Relaxed surfaces of Pt12Cu2Zn4Ir9 (P-31m)

Miller indices refer to the conventional cell with roughly a = 4.7 Å, c = 19.6 Å. A slab's termination, or an adsorbate's site, needn't be the most stable one. Unless it was free, the lattice is the bulk crystal's, which may come from another functional.

A (0001) slab (2 Cu, 9 Ir, 12 Pt and 4 Zn atoms), relaxed in RPBE:
27
Lattice="4.8168 0 0 -2.4084 4.1714 0 0 0 32.005" pbc="T T F"
Pt 1.604 0 7.191
Pt -0.802 1.389 7.191
Pt 1.606 2.782 7.191
Cu 0 0 9.322
Zn 2.408 1.39 9.301
Zn 0 2.781 9.301
Pt 3.208 0 11.471
Pt 0.804 1.393 11.471
Pt -1.604 2.778 11.471
Ir 1.609 0 13.815
Ir -0.804 1.393 13.815
Ir 1.604 2.778 13.815
Ir 0 0 16.002
Ir 2.408 1.39 16.002
Ir 0 2.781 16.002
Ir 3.208 0 18.19
Ir 0.804 1.393 18.19
Ir -1.604 2.778 18.19
Pt 1.609 0 20.534
Pt -0.804 1.393 20.534
Pt 1.604 2.778 20.534
Cu 0 0 22.683
Zn 2.408 1.39 22.704
Zn 0 2.781 22.704
Pt 3.212 0 24.814
Pt 0.802 1.389 24.814
Pt -1.606 2.782 24.814

A (0001) slab with H added as an adsorbate (6 Cu, 1 H, 27 Ir, 36 Pt and 12 Zn atoms), relaxed in RPBE with the first 45 atoms held:
82
Lattice="0 8.3429 0 -7.2252 4.1714 0 0 0 32.005" pbc="T T F"
Pt -0.802 1.389 5.941
Pt -3.211 2.782 5.941
Pt -5.621 4.171 5.941
Pt -0.804 4.171 5.941
Pt -3.211 5.561 5.941
Pt -5.619 6.954 5.941
Pt -0.802 6.954 5.941
Pt -3.212 8.343 5.941
Pt -5.619 9.732 5.941
Cu 0 0 8.072
Zn -2.408 1.39 8.051
Zn -4.817 2.781 8.051
Zn 0 2.781 8.051
Cu -2.408 4.171 8.072
Zn -4.817 5.562 8.051
Zn 0 5.562 8.051
Zn -2.408 6.952 8.051
Cu -4.817 8.343 8.072
Pt -1.604 2.778 10.221
Pt -4.017 4.171 10.221
Pt -6.421 5.565 10.221
Pt -1.604 5.565 10.221
Pt -4.012 6.95 10.221
Pt -6.426 8.343 10.221
Pt -1.609 8.343 10.221
Pt -4.012 9.736 10.221
Pt -6.421 11.121 10.221
Ir -0.804 1.393 12.565
Ir -3.213 2.778 12.565
Ir -5.616 4.171 12.565
Ir -0.8 4.171 12.565
Ir -3.213 5.565 12.565
Ir -5.621 6.95 12.565
Ir -0.804 6.95 12.565
Ir -3.208 8.343 12.565
Ir -5.621 9.736 12.565
Ir 0 0 14.752
Ir -2.408 1.39 14.752
Ir -4.817 2.781 14.752
Ir 0 2.781 14.752
Ir -2.408 4.171 14.752
Ir -4.817 5.562 14.752
Ir 0 5.562 14.752
Ir -2.408 6.952 14.752
Ir -4.817 8.343 14.752
Ir -1.605 2.778 16.941
Ir -4.016 4.171 16.939
Ir -6.421 5.564 16.939
Ir -1.605 5.564 16.939
Ir -4.013 6.951 16.939
Ir -6.425 8.342 16.939
Ir -1.608 8.344 16.941
Ir -4.011 9.735 16.941
Ir -6.421 11.122 16.939
Pt -0.807 1.395 19.291
Pt -3.213 2.775 19.291
Pt -5.616 4.171 19.283
Pt -0.799 4.171 19.284
Pt -3.212 5.565 19.283
Pt -5.622 6.95 19.283
Pt -0.805 6.949 19.284
Pt -3.205 8.345 19.291
Pt -5.621 9.737 19.284
Cu -2.404 4.165 21.44
Cu -4.813 8.35 21.44
Cu -0.008 8.343 21.44
Zn -2.408 1.39 21.487
Zn -4.813 2.785 21.459
Zn -4.817 5.562 21.451
Zn 0 5.562 21.453
Zn -7.224 6.947 21.459
Zn -2.413 6.954 21.459
Pt -1.589 2.819 23.634
Pt -4.019 4.183 23.577
Pt -6.409 5.561 23.577
Pt -1.608 5.564 23.573
Pt -4.021 6.942 23.577
Pt -6.423 8.34 23.573
Pt -1.581 8.31 23.634
Pt -4.055 9.729 23.634
Pt -6.42 11.125 23.573
H -2.408 1.39 24.496

A (0001) slab with H added as an adsorbate (6 Cu, 1 H, 27 Ir, 36 Pt and 12 Zn atoms), relaxed in RPBE with the first 45 atoms held:
82
Lattice="0 8.3429 0 -7.2252 4.1714 0 0 0 32.005" pbc="T T F"
Pt -0.802 1.389 5.941
Pt -3.211 2.782 5.941
Pt -5.621 4.171 5.941
Pt -0.804 4.171 5.941
Pt -3.211 5.561 5.941
Pt -5.619 6.954 5.941
Pt -0.802 6.954 5.941
Pt -3.212 8.343 5.941
Pt -5.619 9.732 5.941
Cu 0 0 8.072
Zn -2.408 1.39 8.051
Zn -4.817 2.781 8.051
Zn 0 2.781 8.051
Cu -2.408 4.171 8.072
Zn -4.817 5.562 8.051
Zn 0 5.562 8.051
Zn -2.408 6.952 8.051
Cu -4.817 8.343 8.072
Pt -1.604 2.778 10.221
Pt -4.017 4.171 10.221
Pt -6.421 5.565 10.221
Pt -1.604 5.565 10.221
Pt -4.012 6.95 10.221
Pt -6.426 8.343 10.221
Pt -1.609 8.343 10.221
Pt -4.012 9.736 10.221
Pt -6.421 11.121 10.221
Ir -0.804 1.393 12.565
Ir -3.213 2.778 12.565
Ir -5.616 4.171 12.565
Ir -0.8 4.171 12.565
Ir -3.213 5.565 12.565
Ir -5.621 6.95 12.565
Ir -0.804 6.95 12.565
Ir -3.208 8.343 12.565
Ir -5.621 9.736 12.565
Ir 0 0 14.752
Ir -2.408 1.39 14.752
Ir -4.817 2.781 14.752
Ir 0 2.781 14.752
Ir -2.408 4.171 14.752
Ir -4.817 5.562 14.752
Ir 0 5.562 14.752
Ir -2.408 6.952 14.752
Ir -4.817 8.343 14.752
Ir -1.605 2.78 16.939
Ir -4.015 4.171 16.939
Ir -6.421 5.565 16.937
Ir -1.605 5.563 16.939
Ir -4.012 6.95 16.937
Ir -6.426 8.343 16.937
Ir -1.609 8.343 16.937
Ir -4.012 9.736 16.937
Ir -6.421 11.121 16.937
Pt -0.805 1.395 19.281
Pt -3.212 2.779 19.288
Pt -5.614 4.171 19.281
Pt -0.8 4.171 19.288
Pt -3.212 5.564 19.288
Pt -5.622 6.948 19.277
Pt -0.805 6.948 19.281
Pt -3.206 8.343 19.277
Pt -5.622 9.738 19.277
Cu 0 0 21.424
Cu -4.817 8.343 21.42
Zn -2.413 1.392 21.453
Zn -4.813 2.778 21.453
Zn 0.001 2.785 21.453
Cu -2.408 4.171 21.46
Zn -4.813 5.565 21.453
Zn 0.001 5.557 21.453
Zn -2.413 6.951 21.453
Pt -1.582 2.74 23.623
Pt -4.061 4.171 23.623
Pt -6.422 5.563 23.56
Pt -1.582 5.603 23.623
Pt -4.021 6.965 23.568
Pt -6.408 8.343 23.568
Pt -1.607 8.343 23.56
Pt -4.021 9.721 23.568
Pt -6.422 11.123 23.56
H -2.408 4.171 24.448

A (0001) slab with O2H added as an adsorbate (6 Cu, 1 H, 27 Ir, 2 O, 36 Pt and 12 Zn atoms), relaxed in RPBE with the first 45 atoms held:
84
Lattice="0 8.3429 0 -7.2252 4.1714 0 0 0 32.005" pbc="T T F"
Pt -0.802 1.389 5.941
Pt -3.211 2.782 5.941
Pt -5.621 4.171 5.941
Pt -0.804 4.171 5.941
Pt -3.211 5.561 5.941
Pt -5.619 6.954 5.941
Pt -0.802 6.954 5.941
Pt -3.212 8.343 5.941
Pt -5.619 9.732 5.941
Cu 0 0 8.072
Zn -2.408 1.39 8.051
Zn -4.817 2.781 8.051
Zn 0 2.781 8.051
Cu -2.408 4.171 8.072
Zn -4.817 5.562 8.051
Zn 0 5.562 8.051
Zn -2.408 6.952 8.051
Cu -4.817 8.343 8.072
Pt -1.604 2.778 10.221
Pt -4.017 4.171 10.221
Pt -6.421 5.565 10.221
Pt -1.604 5.565 10.221
Pt -4.012 6.95 10.221
Pt -6.426 8.343 10.221
Pt -1.609 8.343 10.221
Pt -4.012 9.736 10.221
Pt -6.421 11.121 10.221
Ir -0.804 1.393 12.565
Ir -3.213 2.778 12.565
Ir -5.616 4.171 12.565
Ir -0.8 4.171 12.565
Ir -3.213 5.565 12.565
Ir -5.621 6.95 12.565
Ir -0.804 6.95 12.565
Ir -3.208 8.343 12.565
Ir -5.621 9.736 12.565
Ir 0 0 14.752
Ir -2.408 1.39 14.752
Ir -4.817 2.781 14.752
Ir 0 2.781 14.752
Ir -2.408 4.171 14.752
Ir -4.817 5.562 14.752
Ir 0 5.562 14.752
Ir -2.408 6.952 14.752
Ir -4.817 8.343 14.752
Ir -1.601 2.778 16.937
Ir -4.017 4.172 16.933
Ir -6.422 5.567 16.934
Ir -1.601 5.564 16.937
Ir -4.014 6.951 16.936
Ir -6.427 8.344 16.941
Ir -1.609 8.343 16.936
Ir -4.013 9.733 16.935
Ir -6.422 11.118 16.935
Pt -0.808 1.394 19.279
Pt -3.218 2.777 19.268
Pt -5.619 4.172 19.266
Pt -0.81 4.171 19.299
Pt -3.218 5.565 19.271
Pt -5.624 6.946 19.281
Pt -0.808 6.948 19.28
Pt -3.208 8.342 19.278
Pt -5.624 9.738 19.283
Zn -2.401 1.388 21.444
Cu -7.213 4.169 21.422
Cu -2.474 4.166 21.449
Zn -2.407 6.949 21.447
Zn -7.215 6.95 21.446
Cu -4.815 8.338 21.419
Zn -7.216 9.737 21.449
Zn -4.798 2.811 21.463
Zn -4.797 5.529 21.469
Pt -4.001 9.72 23.549
Pt -1.584 2.777 23.553
Pt -6.424 5.571 23.551
Pt -1.585 5.569 23.554
Pt -4.003 6.97 23.553
Pt -6.41 8.346 23.557
Pt -1.592 8.343 23.558
Pt -6.417 11.121 23.554
Pt -3.987 4.174 23.682
O -4.094 4.384 25.768
O -5.044 3.538 26.427
H -4.511 2.735 26.605
